Relaxed crystal structures

Ca3CTe (I4/mmm), relaxed in r2SCAN:
{"group": "I4/mmm", "cell": {"a": 4.921, "c": 23.871}, "sites": [["Ca", "4c", 0, 0.5, 0], ["Ca", "4d", 0, 0.5, 0.25], ["Ca", "4e", 0, 0, 0.1248], ["C", "4e", 0, 0, 0.0274], ["Te", "4e", 0, 0, 0.3968]]}

Ca3CTe (P4/mbm), relaxed in r2SCAN:
{"group": "P4/mbm", "cell": {"a": 7.084, "c": 5.013}, "sites": [["Ca", "2a", 0, 0, 0], ["Ca", "4h", 0.2411, 0.7411, 0.5], ["C", "2b", 0, 0, 0.5], ["Te", "2d", 0, 0.5, 0]]}

Ca3CTe (C2/m), relaxed in r2SCAN:
{"group": "C2/m", "cell": {"a": 7.236, "b": 12.576, "c": 7.471, "beta": 110.44}, "sites": [["Te", "4g", 0, 0.3336, 0], ["C", "4i", 0.9741, 0, 0.0725], ["Ca", "4i", 0.7676, 0, 0.2778], ["Ca", "8j", 0.235, 0.1518, 0.2595]]}

Ca3CTe (P-1), relaxed in r2SCAN:
{"group": "P-1", "cell": {"a": 4.412, "b": 4.709, "c": 110.272, "alpha": 91.18, "beta": 89.48, "gamma": 89.54}, "sites": [["C", "1a", 0, 0, 0], ["C", "2i", 0.1594, 0.837, 0.0072], ["C", "2i", 0.8086, 0.2288, 0.034], ["C", "2i", 0.6506, 0.3938, 0.0268], ["C", "2i", -0.0297, 0.0698, 0.0412], ["C", "2i", 0.6039, 0.4707, 0.0689], ["C", "2i", 0.4483, 0.6417, 0.0616], ["C", "2i", -0.2291, 0.2876, 0.0748], ["Ca", "2i", 0.1609, 0.3633, 0.0155], ["Ca", "2i", 0.6472, 0.8667, 0.0185], ["Ca", "2i", -0.0378, 0.5953, 0.0489], ["Ca", "2i", 0.461, 0.1098, 0.0532], ["Ca", "2i", 0.0227, 0.8071, 0.0779], ["Ca", "2i", 0.5943, 0.3081, 0.0964], ["Ca", "2i", 0.0917, 0.816, 0.1163], ["Ca", "2i", 0.5863, 0.3246, 0.1358], ["Ca", "2i", 0.0808, 0.8333, 0.1549], ["Ca", "2i", 0.5756, 0.3422, 0.1741], ["Ca", "2i", 0.0708, 0.8513, 0.1933], ["Ca", "2i", 0.5662, 0.3605, 0.2126], ["Ca", "2i", 0.0616, 0.8697, 0.2319], ["Ca", "2i", 0.5571, 0.3791, 0.2511], ["Ca", "2i", 0.0526, 0.8885, 0.2706], ["Te", "2i", 0.0459, 0.9024, 0.2987], ["Ca", "2i", 0.5461, 0.402, 0.2979], ["Ca", "2i", 0.0393, 0.9162, 0.3274], ["Te", "2i", 0.5394, 0.416, 0.3269], ["Te", "2i", 0.0327, 0.9301, 0.356], ["Ca", "2i", 0.5328, 0.4301, 0.3559], ["Ca", "2i", 0.0262, 0.9441, 0.3848], ["Te", "2i", 0.5262, 0.4441, 0.3847], ["Te", "2i", 0.0196, 0.9581, 0.4136], ["Ca", "2i", 0.5197, 0.4581, 0.4136], ["Ca", "2i", 0.0131, 0.972, 0.4424], ["Te", "2i", 0.5131, 0.472, 0.4424], ["Te", "2i", 0.0066, 0.986, 0.4712], ["Ca", "2i", 0.5066, 0.486, 0.4712], ["Ca", "1b", 0, 0, 0.5], ["Te", "1h", 0.5, 0.5, 0.5]]}

Ca3CTe (C2/m), relaxed in r2SCAN:
{"group": "C2/m", "cell": {"a": 6.284, "b": 18.745, "c": 31.591, "beta": 90.25}, "sites": [["Ca", "4i", 0.2108, 0, 0.1897], ["Ca", "4i", 0.2196, 0, 0.7495], ["Ca", "4i", 0.24, 0, 0.3531], ["Ca", "4i", 0.2439, 0, 0.0341], ["Ca", "4i", 0.2524, 0, 0.5507], ["Ca", "4i", 0.2698, 0, 0.8973], ["Ca", "8j", 0.1885, 0.3141, 0.7472], ["Ca", "8j", 0.2228, 0.1591, 0.8253], ["Ca", "8j", 0.2357, 0.334, 0.8962], ["Ca", "8j", 0.2456, 0.1665, 0.9657], ["Ca", "8j", 0.2488, 0.3325, 0.3389], ["Ca", "8j", 0.2498, 0.1683, 0.4508], ["C", "8j", 0.0318, 0.0959, 0.2286], ["C", "8j", 0.114, 0.1371, 0.7532], ["C", "8j", 0.2198, 0.3225, 0.2569], ["Te", "4i", 0.2477, 0, 0.4505], ["Te", "4i", 0.2607, 0, 0.6528], ["Te", "8j", 0.2482, 0.1648, 0.3495], ["Te", "8j", 0.2496, 0.3341, 0.4473]]}
